Relaxed point defects in In2WO6 (P212121)

Each is one defect in a periodic cell, named by the atoms that it adds and removes. Nearby atoms may have rearranged, and its site needn't be the most stable one. Unless it was free, the lattice is the bulk crystal's, which may come from another functional.

Mn in place of one In atom (In31MnO96W16, charge +4, atomic moments summing to 1.9 μB), loosely relaxed in r2SCAN:
144
Lattice="9.6609 0 0 4.8304 -8.9219 0 0 0 -20.5362" pbc="T T T"
O 5.774 -7.528 -20.348
O 11.044 -4.769 -20.318
O 10.815 -7.641 -20.204
O 6.136 -4.633 -20.22
O 1.136 -1.42 -20.102
O 5.963 -1.422 -20.067
W 9.667 -0.099 -19.361
W 4.897 -0.032 -19.296
In 7.178 -6.433 -19.179
In 12.138 -6.355 -19.222
In 9.801 -3.396 -19.181
In 4.867 -3.292 -19.184
O 3.845 -1.477 -18.637
O 8.686 -1.504 -18.64
O 13.459 -7.717 -18.352
O 8.67 -7.636 -18.348
O 3.545 -4.694 -18.286
O 8.366 -4.687 -18.285
O 6.041 -8.672 -17.903
O 10.782 -8.757 -17.716
O 6.244 -3.072 -17.558
O 11.092 -3.069 -17.572
O 6.172 -5.834 -17.428
O 11.03 -5.824 -17.444
In 2.466 -1.255 -17.046
In 7.304 -1.278 -17.011
W 2.502 -4.46 -16.654
W 7.332 -4.436 -16.691
In 4.854 -7.253 -16.464
In 9.69 -7.224 -16.443
O 3.563 -2.969 -16.114
O 8.405 -2.968 -16.105
O 8.342 -8.806 -15.726
O 13.193 -8.823 -15.713
O 3.549 -5.709 -15.717
O 8.369 -5.694 -15.72
O 6.201 -4.361 -15.134
O 11.028 -4.369 -15.13
O 1.33 -1.213 -15.14
O 6.174 -1.231 -15.087
O 6.162 -7.409 -14.778
O 11.009 -7.404 -14.764
In 4.857 -2.808 -14.41
In 9.692 -2.789 -14.396
W 12.055 -8.858 -14.124
W 7.238 -8.844 -14.139
In 7.22 -5.704 -13.779
In 12.051 -5.717 -13.751
O 3.492 -1.376 -13.449
O 8.341 -1.366 -13.421
O 8.305 -7.545 -13.25
O 13.141 -7.554 -13.237
O 3.763 -4.287 -13.121
O 8.589 -4.278 -13.11
O 1.3 -0.185 -12.597
O 6.133 -0.171 -12.572
O 5.888 -3.204 -12.51
O 10.727 -3.21 -12.513
O 5.854 -5.955 -12.193
O 10.675 -5.955 -12.18
In 2.409 -1.876 -11.635
In 7.238 -1.874 -11.636
In 4.817 -7.764 -11.506
In 9.636 -7.75 -11.5
W 4.814 -4.505 -11.514
W 9.637 -4.496 -11.503
O 3.717 -5.867 -10.8
O 8.547 -5.858 -10.785
O 3.74 -3.146 -10.661
O 8.569 -3.134 -10.657
O 3.502 -0.202 -10.556
O 8.341 -0.207 -10.534
O 5.923 -4.252 -9.978
O 10.754 -4.232 -9.978
O 1.323 -1.305 -9.87
O 6.186 -1.338 -9.846
O 6.125 -7.505 -9.744
O 10.958 -7.508 -9.736
W 7.206 -8.868 -9.023
W 12.038 -8.863 -9.018
In 7.22 -5.612 -9.013
In 12.061 -5.601 -9.037
In 4.812 -2.589 -8.9
In 9.62 -2.544 -8.9
O 8.267 -7.412 -8.372
O 13.08 -7.402 -8.346
O 8.511 -4.236 -7.956
O 3.478 -1.237 -8.037
O 8.336 -1.18 -7.962
O 3.705 -4.288 -7.945
O 6.153 -0.164 -7.412
O 1.344 -0.137 -7.39
O 5.874 -5.847 -7.253
O 10.706 -5.8 -7.284
O 5.891 -3.104 -7.095
O 10.708 -3.057 -7.106
In 4.753 -7.671 -6.752
In 9.615 -7.648 -6.785
W 4.798 -4.519 -6.409
W 9.622 -4.498 -6.439
In 2.441 -1.702 -6.184
In 7.227 -1.68 -6.147
O 3.717 -6.003 -5.761
O 8.544 -5.968 -5.824
O 3.707 -3.249 -5.426
O 8.523 -3.217 -5.41
O 3.696 -0.081 -5.429
O 8.506 -0.031 -5.285
O 10.711 -7.656 -4.811
O 5.87 -4.601 -4.768
O 10.671 -4.542 -4.796
O 5.842 -7.65 -4.698
O 5.895 -1.473 -4.465
O 1.112 -1.468 -4.411
In 7.245 -6.134 -4.17
In 12.038 -6.104 -4.142
W 4.811 -0.007 -3.898
W 9.705 -0.095 -3.849
In 9.546 -3.246 -3.526
In 4.839 -3.148 -3.548
O 8.5 -7.547 -3.128
O 3.488 -4.615 -2.873
O 3.747 -1.36 -2.931
O 8.606 -1.374 -2.884
O 13.456 -7.505 -2.826
O 8.16 -4.711 -2.769
O 10.728 -8.694 -2.326
O 5.835 -8.631 -2.174
O 11.041 -5.754 -2.236
O 5.903 -6.014 -1.985
O 11.032 -2.972 -1.97
O 6.216 -3.028 -1.915
Mn 4.825 -7.141 -1.405
In 9.641 -7.047 -1.37
W 2.417 -4.35 -1.341
In 2.429 -1.07 -1.274
In 7.169 -1.049 -1.287
W 7.314 -4.299 -1.09
O 3.657 -6.046 -0.613
O 3.573 -3.229 -0.479
O 13.446 -8.7 -0.385
O 8.212 -5.855 -0.431
O 8.442 -3.083 -0.419
O 8.56 -8.699 -0.265

Mn in place of one In atom (In31MnO96W16, charge +2, atomic moments summing to 2 μB), loosely relaxed in r2SCAN:
144
Lattice="9.6609 0 0 4.8304 -8.9219 0 0 0 -20.5362" pbc="T T T"
O 5.767 -7.504 -20.318
O 11.027 -4.748 -20.306
O 10.796 -7.627 -20.197
O 6.122 -4.621 -20.202
O 1.11 -1.414 -20.09
O 5.944 -1.414 -20.066
W 9.675 -0.074 -19.351
W 4.868 -0.023 -19.304
In 7.176 -6.401 -19.169
In 12.146 -6.352 -19.226
In 9.759 -3.374 -19.223
In 4.845 -3.273 -19.184
O 8.655 -1.484 -18.663
O 3.813 -1.465 -18.638
O 8.653 -7.627 -18.352
O 13.45 -7.714 -18.341
O 3.535 -4.683 -18.291
O 8.347 -4.672 -18.286
O 6.024 -8.685 -17.881
O 10.759 -8.76 -17.727
O 6.226 -3.068 -17.555
O 11.061 -3.079 -17.587
O 6.158 -5.836 -17.411
O 11.021 -5.838 -17.445
In 2.448 -1.272 -17.029
In 7.29 -1.267 -17.016
W 2.468 -4.455 -16.672
W 7.311 -4.426 -16.683
In 4.842 -7.256 -16.432
In 9.682 -7.24 -16.429
O 3.549 -2.974 -16.119
O 8.391 -2.959 -16.106
O 8.328 -8.81 -15.735
O 13.174 -8.818 -15.723
O 3.529 -5.699 -15.728
O 8.364 -5.689 -15.73
O 6.194 -4.353 -15.124
O 11.012 -4.363 -15.131
O 1.317 -1.213 -15.141
O 6.162 -1.225 -15.099
O 6.154 -7.408 -14.759
O 10.994 -7.405 -14.752
In 4.846 -2.789 -14.41
In 9.684 -2.769 -14.396
W 7.23 -8.875 -14.148
W 12.055 -8.88 -14.137
In 7.222 -5.725 -13.79
In 12.052 -5.735 -13.773
O 3.497 -1.378 -13.439
O 8.34 -1.364 -13.414
O 8.304 -7.547 -13.264
O 13.139 -7.548 -13.253
O 3.753 -4.294 -13.118
O 8.583 -4.285 -13.11
O 1.312 -0.185 -12.582
O 6.144 -0.174 -12.565
O 5.879 -3.199 -12.501
O 10.718 -3.201 -12.505
O 5.856 -5.949 -12.19
O 10.68 -5.946 -12.182
In 2.418 -1.868 -11.644
In 7.242 -1.868 -11.643
In 4.812 -7.769 -11.544
In 9.638 -7.756 -11.542
W 4.81 -4.505 -11.521
W 9.635 -4.496 -11.514
O 3.717 -5.867 -10.792
O 8.551 -5.862 -10.782
O 3.737 -3.145 -10.657
O 8.566 -3.136 -10.653
O 3.518 -0.193 -10.547
O 8.354 -0.202 -10.524
O 5.921 -4.257 -9.976
O 10.749 -4.24 -9.975
O 1.337 -1.318 -9.861
O 6.129 -7.514 -9.756
O 6.198 -1.346 -9.839
O 10.962 -7.515 -9.748
W 7.21 -8.865 -9.031
W 12.041 -8.862 -9.019
In 7.227 -5.608 -9.016
In 12.057 -5.603 -9.031
In 4.817 -2.594 -8.901
In 9.626 -2.56 -8.897
O 8.263 -7.409 -8.357
O 13.078 -7.403 -8.33
O 3.487 -1.237 -8.038
O 8.344 -1.186 -7.961
O 3.71 -4.289 -7.949
O 8.505 -4.235 -7.939
O 6.163 -0.162 -7.411
O 1.352 -0.135 -7.392
O 5.874 -5.849 -7.267
O 10.692 -5.8 -7.29
O 5.904 -3.108 -7.097
O 10.703 -3.055 -7.106
In 9.621 -7.64 -6.778
In 4.759 -7.676 -6.738
W 4.805 -4.525 -6.409
W 9.614 -4.495 -6.406
In 2.443 -1.699 -6.191
In 7.252 -1.688 -6.14
O 3.723 -5.999 -5.759
O 8.542 -5.958 -5.787
O 3.715 -3.241 -5.444
O 8.559 -3.213 -5.368
O 3.72 -0.082 -5.43
O 8.534 -0.054 -5.284
O 10.743 -7.662 -4.824
O 5.875 -4.6 -4.779
O 10.715 -4.542 -4.821
O 5.845 -7.666 -4.72
O 5.922 -1.475 -4.47
O 1.14 -1.481 -4.406
In 7.214 -6.152 -4.119
In 12.053 -6.114 -4.124
W 4.837 -0.005 -3.89
W 0.068 -0.121 -3.827
In 4.837 -3.143 -3.567
In 9.636 -3.295 -3.457
O 8.542 -7.542 -3.137
O 3.774 -1.352 -2.954
O 13.481 -7.495 -2.851
O 3.507 -4.618 -2.888
O 8.631 -1.387 -2.879
O 8.148 -4.695 -2.784
O 10.763 -8.696 -2.321
O 10.982 -5.688 -2.281
O 5.884 -8.637 -2.184
O 5.961 -5.996 -2.008
O 11.09 -3.006 -1.95
O 6.182 -3.021 -1.919
Mn 4.843 -7.189 -1.412
In 9.657 -7.028 -1.374
W 2.518 -4.459 -1.284
In 2.451 -1.17 -1.264
In 7.191 -1.087 -1.271
W 7.253 -4.335 -1.117
O 3.604 -5.962 -0.604
O 3.542 -3.129 -0.496
O 8.379 -3.084 -0.452
O 13.456 -8.673 -0.407
O 8.22 -5.841 -0.425
O 8.549 -8.708 -0.287

Mn in place of one In atom (In31MnO96W16, atomic moments summing to 3.9 μB), loosely relaxed in r2SCAN:
144
Lattice="9.6609 0 0 4.8304 -8.9219 0 0 0 -20.5362" pbc="T T T"
O 5.766 -7.521 -20.266
O 11.032 -4.714 -20.285
O 10.747 -7.606 -20.151
O 6.128 -4.643 -20.204
O 1.108 -1.389 -20.067
O 5.917 -1.415 -20.029
In 9.658 -3.363 -19.358
W 9.642 -0.074 -19.347
W 4.851 -0.04 -19.3
In 7.185 -6.392 -19.184
In 12.13 -6.348 -19.221
In 4.845 -3.292 -19.217
O 3.786 -1.485 -18.628
O 8.661 -1.513 -18.611
O 8.6 -7.66 -18.321
O 13.409 -7.711 -18.31
O 3.53 -4.681 -18.267
O 8.342 -4.665 -18.252
O 5.953 -8.699 -17.798
O 10.728 -8.774 -17.703
O 11.011 -3.114 -17.625
O 6.198 -3.076 -17.542
O 10.997 -5.855 -17.433
O 6.151 -5.836 -17.408
In 2.397 -1.276 -17.052
In 7.28 -1.271 -17.019
W 2.415 -4.436 -16.702
W 7.289 -4.429 -16.69
In 4.814 -7.247 -16.44
In 9.65 -7.25 -16.435
O 3.496 -2.963 -16.107
O 8.354 -2.962 -16.071
O 8.307 -8.829 -15.723
O 13.153 -8.825 -15.702
O 3.497 -5.694 -15.729
O 8.344 -5.698 -15.714
O 6.165 -4.37 -15.113
O 10.982 -4.367 -15.128
O 1.3 -1.232 -15.125
O 6.143 -1.238 -15.09
O 6.131 -7.423 -14.755
O 10.962 -7.423 -14.748
In 4.821 -2.805 -14.419
In 9.659 -2.782 -14.389
W 7.21 -8.885 -14.156
W 12.033 -8.888 -14.135
In 7.209 -5.732 -13.796
In 12.047 -5.737 -13.804
O 3.485 -1.385 -13.433
O 8.324 -1.372 -13.405
O 8.285 -7.556 -13.254
O 13.114 -7.552 -13.243
O 3.739 -4.3 -13.106
O 8.57 -4.293 -13.098
O 1.297 -0.194 -12.576
O 6.127 -0.186 -12.557
O 5.871 -3.203 -12.506
O 10.712 -3.205 -12.505
O 5.844 -5.953 -12.197
O 10.674 -5.951 -12.204
In 2.412 -1.866 -11.643
In 7.237 -1.879 -11.637
In 4.81 -7.77 -11.544
In 9.636 -7.762 -11.54
W 4.805 -4.505 -11.514
W 9.64 -4.504 -11.512
O 3.722 -5.866 -10.775
O 8.557 -5.868 -10.775
O 3.74 -3.139 -10.658
O 8.573 -3.141 -10.653
O 3.522 -0.202 -10.547
O 8.354 -0.204 -10.537
O 5.935 -4.253 -9.989
O 10.766 -4.253 -9.99
O 1.339 -1.324 -9.865
O 6.184 -1.333 -9.855
O 6.142 -7.512 -9.765
O 10.974 -7.511 -9.761
W 7.216 -8.865 -9.024
W 12.053 -8.862 -9.02
In 7.246 -5.596 -8.999
In 12.064 -5.604 -9.001
In 4.818 -2.578 -8.897
In 9.647 -2.58 -8.889
O 8.269 -7.419 -8.346
O 13.1 -7.415 -8.336
O 3.73 -4.273 -7.971
O 8.55 -4.25 -7.954
O 3.478 -1.234 -8.028
O 8.328 -1.214 -8
O 1.337 -0.144 -7.418
O 6.168 -0.15 -7.424
O 5.887 -5.831 -7.291
O 10.715 -5.814 -7.289
O 5.926 -3.08 -7.12
O 10.745 -3.062 -7.115
In 4.795 -7.646 -6.73
In 9.634 -7.632 -6.75
W 4.821 -4.494 -6.409
W 9.646 -4.483 -6.374
In 2.429 -1.657 -6.139
In 7.275 -1.657 -6.133
O 3.739 -5.962 -5.782
O 8.563 -5.949 -5.787
O 3.739 -3.217 -5.459
O 8.584 -3.204 -5.407
O 3.764 -0.08 -5.421
O 8.564 -0.04 -5.353
O 5.93 -7.68 -4.792
O 10.776 -7.665 -4.808
O 5.911 -4.563 -4.824
O 10.751 -4.545 -4.824
O 5.949 -1.483 -4.467
O 1.122 -1.474 -4.42
In 7.239 -6.128 -4.1
In 12.108 -6.135 -4.101
W 4.879 -0.008 -3.851
W 0.058 -0.03 -3.814
In 4.857 -3.149 -3.556
In 9.684 -3.218 -3.447
O 8.58 -7.543 -3.126
O 13.509 -7.482 -2.983
O 3.787 -1.354 -2.967
O 3.506 -4.591 -2.888
O 8.626 -1.354 -2.948
O 8.292 -4.654 -2.83
O 10.783 -8.739 -2.283
O 11.023 -5.706 -2.263
O 5.917 -8.669 -2.208
O 6.154 -5.794 -2.147
O 6.192 -3.009 -1.929
O 11.105 -2.993 -1.916
Mn 4.827 -7.211 -1.372
In 9.67 -7.012 -1.361
W 2.533 -4.467 -1.264
In 2.45 -1.179 -1.27
In 7.243 -1.222 -1.261
W 7.171 -4.492 -1.234
O 3.568 -5.913 -0.54
O 3.563 -3.104 -0.496
O 8.332 -3.084 -0.534
O 8.323 -5.781 -0.356
O 13.348 -8.76 -0.292
O 8.539 -8.706 -0.283

Mn in place of one In atom (In31MnO96W16, charge -2, atomic moments summing to 3.8 μB), loosely relaxed in r2SCAN:
144
Lattice="9.6609 0 0 4.8304 -8.9219 0 0 0 -20.5362" pbc="T T T"
O 6.129 -4.654 -20.261
O 10.999 -4.686 -20.281
O 10.737 -7.592 -20.162
O 5.911 -7.605 -20.138
O 1.101 -1.408 -20.03
O 5.926 -1.408 -20.043
In 4.837 -3.302 -19.259
In 9.684 -3.335 -19.349
W 9.673 -0.055 -19.283
W 4.859 -0.036 -19.309
In 7.268 -6.329 -19.196
In 12.077 -6.31 -19.199
O 3.811 -1.483 -18.604
O 8.641 -1.509 -18.616
O 8.601 -7.669 -18.297
O 13.417 -7.665 -18.307
O 3.537 -4.658 -18.229
O 8.367 -4.636 -18.24
O 5.899 -8.759 -17.693
O 10.751 -8.754 -17.714
O 6.197 -3.087 -17.563
O 11.025 -3.097 -17.583
O 6.177 -5.843 -17.413
O 10.993 -5.843 -17.401
In 2.44 -1.272 -17.015
In 7.275 -1.272 -17.014
W 2.424 -4.418 -16.676
W 7.287 -4.425 -16.678
In 9.653 -7.257 -16.416
In 4.812 -7.231 -16.421
O 3.512 -2.958 -16.062
O 8.351 -2.959 -16.054
O 8.32 -8.827 -15.7
O 13.15 -8.822 -15.7
O 3.504 -5.691 -15.701
O 8.347 -5.695 -15.707
O 6.161 -4.37 -15.117
O 10.985 -4.364 -15.108
O 1.313 -1.238 -15.101
O 6.147 -1.236 -15.103
O 6.135 -7.414 -14.745
O 10.963 -7.416 -14.735
In 4.836 -2.785 -14.385
In 9.664 -2.782 -14.367
W 7.205 -8.882 -14.124
W 12.043 -8.884 -14.121
In 7.209 -5.727 -13.782
In 12.043 -5.732 -13.783
O 3.496 -1.373 -13.404
O 8.326 -1.374 -13.395
O 13.118 -7.555 -13.235
O 8.284 -7.55 -13.241
O 3.743 -4.298 -13.103
O 8.576 -4.301 -13.095
O 1.288 -0.196 -12.569
O 6.118 -0.198 -12.567
O 5.889 -3.213 -12.525
O 10.717 -3.212 -12.508
O 5.847 -5.973 -12.195
O 10.68 -5.966 -12.192
In 2.408 -1.887 -11.633
In 7.223 -1.891 -11.625
In 4.807 -7.778 -11.511
In 9.638 -7.77 -11.529
W 4.804 -4.524 -11.509
W 9.634 -4.523 -11.494
O 3.721 -5.878 -10.772
O 8.55 -5.875 -10.764
O 3.743 -3.14 -10.655
O 8.572 -3.137 -10.65
O 3.511 -0.204 -10.55
O 8.331 -0.219 -10.545
O 5.945 -4.255 -10.004
O 10.766 -4.259 -9.986
O 1.329 -1.321 -9.887
O 6.141 -1.335 -9.873
O 6.141 -7.508 -9.754
O 10.963 -7.508 -9.762
W 7.229 -8.863 -9.021
W 12.024 -8.866 -9.026
In 7.217 -5.613 -8.982
In 12.089 -5.588 -8.98
In 4.814 -2.61 -8.888
In 9.648 -2.562 -8.905
O 13.091 -7.424 -8.35
O 8.279 -7.422 -8.333
O 3.739 -4.268 -7.96
O 8.554 -4.26 -7.974
O 3.478 -1.25 -8.026
O 8.297 -1.246 -8.026
O 1.325 -0.165 -7.436
O 6.151 -0.17 -7.431
O 5.876 -5.827 -7.295
O 10.713 -5.832 -7.288
O 5.926 -3.084 -7.116
O 10.747 -3.078 -7.14
In 4.811 -7.624 -6.772
In 9.631 -7.655 -6.721
W 9.638 -4.496 -6.414
W 4.822 -4.471 -6.322
In 2.427 -1.68 -6.162
In 7.263 -1.673 -6.152
O 3.726 -5.965 -5.789
O 8.555 -5.954 -5.806
O 3.739 -3.22 -5.427
O 8.572 -3.225 -5.436
O 3.74 -0.109 -5.418
O 8.585 -0.084 -5.443
O 5.936 -7.69 -4.83
O 10.742 -7.701 -4.829
O 5.932 -4.582 -4.827
O 10.75 -4.548 -4.841
O 1.105 -1.506 -4.479
O 5.941 -1.516 -4.474
In 7.273 -6.159 -4.112
In 12.048 -6.17 -4.141
W 0.038 -0.038 -3.886
W 4.859 -0.117 -3.844
Mn 4.861 -3.176 -3.541
In 9.689 -3.194 -3.511
O 8.593 -7.547 -3.137
O 13.416 -7.545 -3.144
O 3.776 -1.369 -2.956
O 8.605 -1.369 -2.991
O 3.542 -4.585 -2.834
O 8.335 -4.631 -2.831
O 5.939 -8.749 -2.299
O 10.776 -8.733 -2.286
O 11.056 -5.716 -2.261
O 6.215 -5.76 -2.224
O 6.203 -2.987 -1.96
O 11.062 -2.966 -1.924
In 4.836 -7.075 -1.369
In 9.658 -6.993 -1.391
W 2.515 -4.398 -1.302
W 7.21 -4.388 -1.275
In 2.429 -1.151 -1.252
In 7.265 -1.159 -1.276
O 3.525 -3.027 -0.477
O 8.335 -3.024 -0.529
O 3.537 -5.771 -0.401
O 8.347 -5.736 -0.377
O 8.544 -8.699 -0.273
O 13.381 -8.717 -0.275

Mn in place of one In atom (In31MnO96W16, charge -1, atomic moments summing to 4.8 μB), loosely relaxed in r2SCAN:
144
Lattice="9.6609 0 0 4.8304 -8.9219 0 0 0 -20.5362" pbc="T T T"
O 6.131 -4.653 -20.257
O 11.002 -4.686 -20.276
O 10.733 -7.592 -20.157
O 5.907 -7.602 -20.129
O 1.102 -1.404 -20.027
O 5.926 -1.405 -20.039
In 9.683 -3.335 -19.351
In 4.834 -3.3 -19.262
W 9.675 -0.053 -19.285
W 4.857 -0.035 -19.312
In 7.269 -6.327 -19.195
In 12.079 -6.313 -19.198
O 3.81 -1.483 -18.607
O 8.641 -1.509 -18.619
O 8.598 -7.672 -18.298
O 13.413 -7.67 -18.307
O 3.536 -4.656 -18.227
O 8.367 -4.634 -18.238
O 5.896 -8.76 -17.688
O 10.747 -8.755 -17.709
O 6.192 -3.087 -17.56
O 11.02 -3.097 -17.58
O 6.175 -5.839 -17.411
O 10.992 -5.841 -17.399
In 2.438 -1.273 -17.024
In 7.273 -1.271 -17.025
W 2.422 -4.419 -16.684
W 7.282 -4.423 -16.684
In 9.651 -7.254 -16.422
In 4.81 -7.227 -16.429
O 3.505 -2.954 -16.067
O 8.344 -2.954 -16.058
O 8.318 -8.826 -15.698
O 13.15 -8.821 -15.699
O 3.504 -5.688 -15.703
O 8.346 -5.692 -15.709
O 6.163 -4.368 -15.11
O 10.988 -4.363 -15.103
O 1.31 -1.239 -15.094
O 6.144 -1.237 -15.097
O 6.135 -7.421 -14.748
O 10.964 -7.422 -14.738
In 4.829 -2.793 -14.397
In 9.658 -2.791 -14.377
W 7.2 -8.886 -14.136
W 12.039 -8.888 -14.135
In 7.214 -5.731 -13.791
In 12.048 -5.735 -13.79
O 3.494 -1.373 -13.409
O 8.323 -1.375 -13.403
O 8.281 -7.552 -13.239
O 13.115 -7.557 -13.234
O 3.743 -4.296 -13.101
O 8.573 -4.3 -13.092
O 1.292 -0.192 -12.565
O 6.122 -0.196 -12.565
O 5.884 -3.212 -12.512
O 10.713 -3.213 -12.499
O 5.84 -5.964 -12.203
O 10.673 -5.958 -12.199
In 2.413 -1.88 -11.638
In 7.232 -1.88 -11.631
In 4.806 -7.775 -11.521
In 9.639 -7.77 -11.538
W 4.81 -4.512 -11.511
W 9.639 -4.515 -11.496
O 3.728 -5.871 -10.771
O 8.553 -5.869 -10.761
O 3.746 -3.148 -10.661
O 8.577 -3.141 -10.657
O 3.517 -0.205 -10.555
O 8.338 -0.216 -10.549
O 5.954 -4.255 -10.009
O 10.775 -4.259 -9.99
O 1.34 -1.324 -9.88
O 6.15 -1.335 -9.87
O 6.144 -7.514 -9.762
O 10.966 -7.51 -9.771
W 7.23 -8.869 -9.02
W 12.027 -8.868 -9.025
In 7.219 -5.611 -8.972
In 12.092 -5.587 -8.973
In 4.821 -2.615 -8.882
In 9.653 -2.569 -8.899
O 8.276 -7.433 -8.333
O 13.087 -7.433 -8.348
O 3.743 -4.267 -7.967
O 8.562 -4.26 -7.98
O 3.476 -1.245 -8.038
O 8.295 -1.242 -8.037
O 1.322 -0.165 -7.443
O 6.147 -0.167 -7.442
O 5.878 -5.827 -7.299
O 10.714 -5.831 -7.291
O 5.928 -3.082 -7.113
O 10.749 -3.076 -7.135
In 4.815 -7.618 -6.765
In 9.634 -7.649 -6.711
W 9.64 -4.493 -6.401
W 4.821 -4.469 -6.316
In 2.424 -1.672 -6.151
In 7.261 -1.668 -6.146
O 3.725 -5.959 -5.791
O 8.553 -5.948 -5.807
O 3.74 -3.219 -5.433
O 8.573 -3.223 -5.441
O 3.745 -0.112 -5.422
O 8.59 -0.086 -5.447
O 5.936 -7.692 -4.828
O 10.744 -7.703 -4.827
O 5.93 -4.583 -4.826
O 10.75 -4.551 -4.838
O 1.102 -1.51 -4.472
O 5.941 -1.518 -4.472
In 7.274 -6.163 -4.106
In 12.05 -6.174 -4.135
W 0.037 -0.039 -3.88
W 4.86 -0.12 -3.838
Mn 4.862 -3.18 -3.531
In 9.686 -3.192 -3.501
O 8.592 -7.551 -3.137
O 13.416 -7.547 -3.142
O 3.773 -1.374 -2.961
O 8.6 -1.369 -2.991
O 3.538 -4.585 -2.835
O 8.334 -4.633 -2.831
O 5.938 -8.751 -2.295
O 10.773 -8.735 -2.283
O 11.057 -5.717 -2.253
O 6.214 -5.758 -2.22
O 6.205 -2.987 -1.956
O 11.061 -2.97 -1.918
In 4.836 -7.074 -1.366
In 9.653 -6.994 -1.39
W 2.513 -4.402 -1.3
W 7.21 -4.389 -1.272
In 2.431 -1.156 -1.252
In 7.265 -1.16 -1.271
O 3.526 -3.028 -0.481
O 8.337 -3.024 -0.528
O 3.539 -5.766 -0.399
O 8.347 -5.734 -0.375
O 8.541 -8.702 -0.273
O 13.379 -8.714 -0.273

Mn in place of one In atom (In31MnO96W16, charge +1, atomic moments summing to 2.9 μB), loosely relaxed in r2SCAN:
144
Lattice="9.6609 0 0 4.8304 -8.9219 0 0 0 -20.5362" pbc="T T T"
O 5.809 -7.505 -20.281
O 11.053 -4.731 -20.296
O 10.782 -7.62 -20.17
O 6.11 -4.65 -20.194
O 1.112 -1.397 -20.092
O 5.938 -1.413 -20.042
In 9.695 -3.366 -19.328
W 0.035 -0.055 -19.343
W 4.863 -0.031 -19.303
In 7.214 -6.37 -19.17
In 12.15 -6.345 -19.234
In 4.85 -3.281 -19.196
O 8.645 -1.47 -18.685
O 3.802 -1.475 -18.633
O 13.448 -7.701 -18.337
O 8.63 -7.647 -18.332
O 3.537 -4.682 -18.278
O 8.355 -4.657 -18.261
O 5.992 -8.71 -17.834
O 10.748 -8.766 -17.715
O 11.03 -3.1 -17.624
O 6.22 -3.07 -17.548
O 11.014 -5.854 -17.443
O 6.169 -5.839 -17.403
In 2.435 -1.289 -17.031
In 7.295 -1.264 -17.028
W 2.43 -4.446 -16.695
W 7.307 -4.422 -16.677
In 4.825 -7.237 -16.429
In 9.669 -7.249 -16.428
O 3.522 -2.973 -16.113
O 8.379 -2.951 -16.092
O 8.318 -8.82 -15.728
O 13.167 -8.816 -15.72
O 3.507 -5.692 -15.73
O 8.362 -5.688 -15.718
O 6.186 -4.356 -15.116
O 10.993 -4.363 -15.136
O 1.31 -1.222 -15.134
O 6.157 -1.23 -15.1
O 6.146 -7.412 -14.759
O 10.98 -7.414 -14.75
In 4.833 -2.795 -14.414
In 9.673 -2.774 -14.389
W 7.219 -8.878 -14.151
W 12.046 -8.886 -14.137
In 7.217 -5.727 -13.787
In 12.049 -5.734 -13.79
O 3.491 -1.378 -13.436
O 8.333 -1.366 -13.411
O 8.296 -7.551 -13.259
O 13.128 -7.55 -13.251
O 3.746 -4.296 -13.114
O 8.575 -4.286 -13.102
O 1.303 -0.188 -12.581
O 6.136 -0.181 -12.566
O 5.874 -3.201 -12.506
O 10.717 -3.205 -12.506
O 5.848 -5.952 -12.193
O 10.675 -5.948 -12.195
In 2.412 -1.867 -11.645
In 7.239 -1.877 -11.64
In 4.809 -7.769 -11.54
In 9.638 -7.76 -11.541
W 4.804 -4.505 -11.517
W 9.637 -4.5 -11.509
O 3.716 -5.865 -10.783
O 8.552 -5.865 -10.778
O 3.737 -3.139 -10.661
O 8.573 -3.136 -10.65
O 3.518 -0.198 -10.545
O 8.346 -0.203 -10.535
O 5.927 -4.254 -9.986
O 10.757 -4.25 -9.98
O 1.334 -1.323 -9.866
O 6.181 -1.339 -9.852
O 6.132 -7.516 -9.757
O 10.961 -7.514 -9.754
W 7.212 -8.872 -9.026
W 12.039 -8.866 -9.022
In 7.231 -5.603 -9.007
In 12.053 -5.607 -9.009
In 4.808 -2.586 -8.899
In 9.641 -2.575 -8.883
O 8.257 -7.417 -8.343
O 13.082 -7.413 -8.336
O 3.713 -4.282 -7.963
O 3.471 -1.239 -8.026
O 8.326 -1.206 -7.985
O 8.525 -4.247 -7.94
O 6.157 -0.158 -7.42
O 1.332 -0.15 -7.408
O 5.877 -5.836 -7.286
O 10.695 -5.811 -7.28
O 5.909 -3.097 -7.115
O 10.718 -3.061 -7.097
In 4.783 -7.654 -6.751
In 9.62 -7.639 -6.755
W 4.803 -4.509 -6.409
W 9.616 -4.498 -6.377
In 2.415 -1.671 -6.141
In 7.251 -1.683 -6.147
O 3.724 -5.985 -5.781
O 8.541 -5.955 -5.768
O 3.725 -3.227 -5.454
O 8.562 -3.207 -5.384
O 3.749 -0.088 -5.416
O 8.533 -0.043 -5.326
O 5.903 -7.699 -4.789
O 10.761 -7.664 -4.81
O 5.883 -4.59 -4.804
O 10.725 -4.545 -4.812
O 5.943 -1.482 -4.466
O 1.117 -1.465 -4.383
In 7.192 -6.167 -4.085
In 12.089 -6.126 -4.107
W 4.869 -0.007 -3.861
W 9.682 -0.046 -3.831
In 4.856 -3.144 -3.564
In 9.647 -3.252 -3.448
O 8.565 -7.552 -3.119
O 13.512 -7.477 -2.951
O 3.781 -1.359 -2.961
O 3.501 -4.589 -2.896
O 8.632 -1.373 -2.908
O 8.194 -4.69 -2.818
O 10.781 -8.735 -2.292
O 11.009 -5.7 -2.267
O 5.89 -8.617 -2.179
O 6.04 -5.913 -2.045
O 6.188 -3.02 -1.919
O 11.09 -3.002 -1.923
Mn 4.844 -7.222 -1.362
In 9.673 -7.02 -1.362
W 2.534 -4.454 -1.284
In 2.445 -1.158 -1.289
W 7.17 -4.465 -1.192
In 7.243 -1.172 -1.248
O 3.614 -5.95 -0.588
O 3.562 -3.12 -0.499
O 8.31 -3.104 -0.501
O 13.46 -8.651 -0.407
O 8.316 -5.782 -0.37
O 8.548 -8.706 -0.284
